Relaxed point defects in InAlN2 (Pna21)

Each is one defect in a periodic cell, named by the atoms that it adds and removes. Nearby atoms may have rearranged, and its site needn't be the most stable one. Unless it was free, the lattice is the bulk crystal's, which may come from another functional.

One In vacancy (Al16In15N32, charge -1, atomic moments summing to 1.4 μB), loosely relaxed in r2SCAN:
63
Lattice="-5.714 -6.6458 5.3594 5.714 -6.6458 5.3594 -5.714 6.6458 5.3594" pbc="T T T"
N -2.255 2.344 2.183
In -0.477 -0.755 2.556
N -0.376 -4.007 4.587
N -3.198 0.679 4.579
N -0.599 -0.997 4.806
N -3.443 -2.336 4.868
In 0.522 -5.794 5.365
In -2.404 -4.159 5.381
In 3.452 -4.207 5.373
Al -5.25 -2.484 5.393
Al 0.419 -2.483 5.369
Al -2.391 -0.836 5.367
In -5.195 0.812 5.364
In -2.351 2.504 5.359
Al -5.265 4.148 5.378
N 3.179 -7.328 7.244
N -2.522 -7.331 7.268
N -5.379 -2.631 7.264
N 0.326 -2.618 7.257
N -2.507 -0.676 7.252
N -5.366 3.997 7.254
N 0.603 -5.653 7.543
N -2.256 -4.306 7.546
N -5.125 0.98 7.546
N -2.272 2.348 7.534
N -7.976 2.36 7.531
N -5.106 -5.649 7.781
In 2.342 -9.132 8.048
In -0.522 -7.452 8.036
Al -0.435 -4.143 8.049
In -3.369 -2.499 8.027
Al -3.293 0.834 8.048
In -3.382 -9.145 8.066
Al -3.31 -5.811 8.071
Al 2.431 -5.809 8.055
Al -6.135 -4.169 8.069
In -6.236 -0.824 8.052
In -0.488 -0.762 8.067
Al -6.157 2.499 8.061
N -0.375 -10.512 9.836
N -8.78 0.671 9.841
N -0.332 -4.021 9.935
N -3.206 0.682 9.928
N -3.12 -5.967 9.962
N -6.099 -3.943 9.96
N -3.441 -9.026 10.243
N -0.585 -7.637 10.212
N -9.176 -2.35 10.203
N -3.486 -2.345 10.203
N -0.699 -1.145 10.16
N -6.329 -0.937 10.231
In -5.193 -5.821 10.549
Al -2.409 -7.502 10.742
In -2.337 -4.131 10.711
Al -5.302 -2.461 10.737
Al -2.455 -0.84 10.727
Al -8.174 -0.852 10.754
N -2.511 -7.344 12.615
N -5.367 -2.609 12.609
N -5.117 -5.652 12.801
Al -3.317 -5.804 13.343
Al -6.137 -4.161 13.35
In -3.384 -9.159 13.377

One In vacancy (Al16In15N32, charge +1), loosely relaxed in r2SCAN:
63
Lattice="-5.714 -6.6458 5.3594 5.714 -6.6458 5.3594 -5.714 6.6458 5.3594" pbc="T T T"
N -2.253 2.355 2.188
In -0.477 -0.781 2.468
N -4.113 -4.965 4.267
N -0.385 -4.059 4.604
N -3.19 0.703 4.596
N -0.6 -1.043 4.738
N -3.388 -2.238 4.86
In 0.495 -5.835 5.41
In -2.374 -4.043 5.42
Al -5.122 -2.48 5.435
Al 0.382 -2.49 5.383
Al -2.341 -0.791 5.379
In -5.192 0.774 5.379
In -2.349 2.461 5.407
Al -5.308 4.153 5.372
In 3.199 -4.223 5.451
N 3.181 -7.299 7.225
N -2.505 -7.354 7.298
N -5.358 -2.658 7.265
N 0.327 -2.649 7.264
N -2.495 -0.669 7.262
N -5.37 3.951 7.258
N -2.249 -4.308 7.549
N 0.6 -5.688 7.572
N -5.127 0.952 7.557
N -8.008 2.357 7.568
N -2.244 2.359 7.635
N -5.09 -5.654 7.896
In 2.391 -9.078 8.047
In -6.237 -0.839 8.046
In -3.426 -9.163 8.105
In -0.498 -7.48 8.11
Al -3.274 -5.81 8.089
Al 2.432 -5.822 8.076
Al -6.134 -4.158 8.089
Al -0.425 -4.165 8.074
In -3.342 -2.482 8.061
In -0.497 -0.795 8.122
Al -3.293 0.818 8.059
Al -6.17 2.462 8.072
N 0.533 -10.91 9.661
N -3.215 0.665 9.939
N -3.055 -5.986 9.972
N -0.307 -4.069 9.953
N -6.126 -3.927 9.971
N -9.178 -2.361 10.225
N -3.478 -2.354 10.223
N -0.644 -1.083 10.215
N -6.322 -0.957 10.232
N -3.447 -9.023 10.273
N -0.589 -7.767 10.262
In -5.196 -5.871 10.385
In -2.311 -4.122 10.707
Al -2.391 -0.859 10.713
Al -2.405 -7.508 10.799
Al -5.267 -2.495 10.756
Al -8.005 -1.164 10.917
N -5.203 -5.741 12.567
N -5.353 -2.626 12.647
N -2.549 -7.302 12.71
Al -3.469 -5.731 13.165
Al -6.09 -4.251 13.186
In -3.411 -9.146 13.412

One In vacancy (Al16In15N32, charge +3), loosely relaxed in r2SCAN:
63
Lattice="-5.714 -6.6458 5.3594 5.714 -6.6458 5.3594 -5.714 6.6458 5.3594" pbc="T T T"
N -2.287 2.341 2.147
In -0.652 -1.07 2.552
N -0.347 -4.045 4.581
N -3.185 0.709 4.598
N -0.568 -1.013 4.727
N -3.428 -2.313 4.859
N -4.766 -5.239 5.196
In 3.491 -4.267 5.341
In 0.538 -5.829 5.388
In -2.288 -4.017 5.395
Al -5.192 -2.486 5.422
Al 0.463 -2.514 5.367
Al -2.381 -0.802 5.369
In -5.2 0.771 5.351
In -2.401 2.522 5.434
Al -5.306 4.13 5.362
N 0.299 -2.614 7.244
N -2.47 -0.68 7.249
N -2.58 -7.33 7.262
N 3.126 -7.327 7.254
N -5.365 -2.639 7.272
N -5.314 3.911 7.251
N -2.251 -4.254 7.53
N -5.099 0.949 7.525
N 0.578 -5.681 7.56
N -2.213 2.347 7.633
N -7.985 2.351 7.568
In 2.306 -9.155 8.045
In -0.493 -7.506 8.027
In -3.372 -9.176 8.108
Al 2.404 -5.811 8.083
Al -0.404 -4.138 8.069
In -3.353 -2.445 8.08
In -6.246 -0.762 8.072
Al -3.274 0.815 8.055
Al -6.145 2.43 8.057
Al -2.905 -5.813 8.177
Al -6.392 -3.82 8.175
In -0.511 -0.801 8.191
N 0.124 -10.996 9.923
N -0.354 -4.074 9.949
N -3.197 0.666 9.934
N -9.403 0.895 9.932
N -3.173 -5.974 9.962
N -6.103 -4 9.953
N -0.603 -7.744 10.206
N -9.203 -2.335 10.185
N -3.535 -2.34 10.229
N -6.438 -0.918 10.249
N -3.387 -9.076 10.274
N -0.667 -1.089 10.293
In -5.229 -5.868 10.625
In -2.343 -4.088 10.745
Al -5.342 -2.453 10.746
Al -2.437 -0.857 10.724
Al -2.408 -7.532 10.776
Al -8.29 -0.814 10.757
N -5.391 -2.658 12.622
N -2.524 -7.306 12.663
N -5.145 -5.732 12.743
Al -3.382 -5.763 13.295
Al -6.068 -4.245 13.314
In -3.443 -9.121 13.367

One In vacancy (Al16In15N32, atomic moments summing to 2 μB), loosely relaxed in r2SCAN:
63
Lattice="-5.714 -6.6458 5.3594 5.714 -6.6458 5.3594 -5.714 6.6458 5.3594" pbc="T T T"
N -2.261 2.347 2.177
In -0.518 -0.817 2.589
N -0.37 -4.003 4.58
N -3.196 0.683 4.574
N -0.587 -0.976 4.807
N -3.442 -2.326 4.86
In 0.511 -5.805 5.353
In 3.419 -4.2 5.366
In -2.388 -4.14 5.366
Al -5.247 -2.458 5.392
Al 0.424 -2.484 5.367
Al -2.395 -0.827 5.366
In -5.194 0.818 5.357
In -2.344 2.496 5.354
Al -5.256 4.139 5.381
N -2.493 -0.672 7.25
N -2.524 -7.34 7.261
N 3.175 -7.325 7.251
N -5.367 -2.619 7.259
N 0.324 -2.612 7.254
N -5.358 3.996 7.257
N 0.596 -5.654 7.532
N -2.258 -4.293 7.534
N -5.119 0.981 7.537
N -2.261 2.343 7.528
N -7.975 2.356 7.524
N -5.107 -5.646 7.737
In 2.334 -9.143 8.041
In -0.514 -7.459 8.025
Al -0.434 -4.14 8.043
In -3.359 -2.482 8.03
In -6.241 -0.809 8.042
Al -3.289 0.834 8.046
In -3.371 -9.158 8.063
Al -3.251 -5.81 8.054
Al 2.419 -5.805 8.053
Al -6.167 -4.115 8.052
In -0.491 -0.773 8.095
Al -6.154 2.492 8.055
N -0.385 -10.504 9.865
N -3.182 -5.965 9.937
N -6.063 -3.998 9.936
N -0.339 -4.018 9.931
N -8.775 0.675 9.868
N -3.209 0.679 9.927
N -3.445 -9.021 10.234
N -0.597 -7.625 10.202
N -9.167 -2.361 10.202
N -3.477 -2.348 10.202
N -0.687 -1.134 10.192
N -6.326 -0.964 10.218
Al -2.423 -7.497 10.727
In -5.198 -5.835 10.684
In -2.338 -4.132 10.706
Al -5.291 -2.481 10.724
Al -8.163 -0.865 10.749
Al -2.459 -0.838 10.734
N -2.517 -7.333 12.603
N -5.372 -2.624 12.599
N -5.115 -5.656 12.865
In -3.389 -9.146 13.375
Al -3.307 -5.802 13.363
Al -6.141 -4.16 13.37

One In vacancy (Al16In15N32, charge +2, atomic moments summing to 0.5 μB), loosely relaxed in r2SCAN:
63
Lattice="-5.714 -6.6458 5.3594 5.714 -6.6458 5.3594 -5.714 6.6458 5.3594" pbc="T T T"
N -2.284 2.336 2.154
In -0.496 -0.792 2.507
N -0.352 -4.051 4.586
N -3.19 0.708 4.599
N -0.577 -1.022 4.752
N -3.427 -2.317 4.86
N -4.767 -5.248 5.178
In 3.489 -4.264 5.346
In 0.532 -5.834 5.388
In -2.291 -4.021 5.405
Al -5.188 -2.497 5.425
Al 0.447 -2.511 5.368
Al -2.374 -0.807 5.364
In -5.201 0.772 5.359
In -2.393 2.523 5.424
Al -5.321 4.143 5.375
N 0.297 -2.638 7.249
N -2.487 -0.682 7.249
N -2.574 -7.336 7.264
N 3.173 -7.316 7.259
N -5.369 -2.672 7.275
N -5.352 3.972 7.266
N -2.278 -4.287 7.541
N -5.109 0.961 7.535
N 0.576 -5.69 7.563
N -7.989 2.348 7.565
N -2.212 2.35 7.631
In 2.359 -9.122 8.039
In -0.517 -7.5 8.039
In -3.395 -9.177 8.097
Al -3.074 -5.829 8.149
Al 2.409 -5.822 8.077
Al -0.425 -4.158 8.077
Al -6.311 -3.979 8.148
In -3.358 -2.454 8.082
In -6.244 -0.793 8.068
Al -3.278 0.818 8.059
Al -6.154 2.47 8.056
In -0.512 -0.808 8.167
N 0.126 -10.995 9.91
N -3.198 0.666 9.938
N -9.397 0.89 9.92
N -3.166 -5.983 9.972
N -0.357 -4.071 9.957
N -6.103 -3.994 9.966
N -0.601 -7.75 10.22
N -9.211 -2.337 10.195
N -3.531 -2.337 10.234
N -6.438 -0.922 10.246
N -3.394 -9.078 10.273
N -0.663 -1.076 10.26
In -5.232 -5.876 10.618
In -2.351 -4.103 10.74
Al -2.423 -0.855 10.735
Al -2.411 -7.535 10.78
Al -5.342 -2.456 10.753
Al -8.288 -0.82 10.761
N -5.37 -2.643 12.635
N -2.529 -7.318 12.67
N -5.144 -5.73 12.743
Al -3.38 -5.766 13.29
Al -6.059 -4.234 13.308
In -3.433 -9.145 13.376
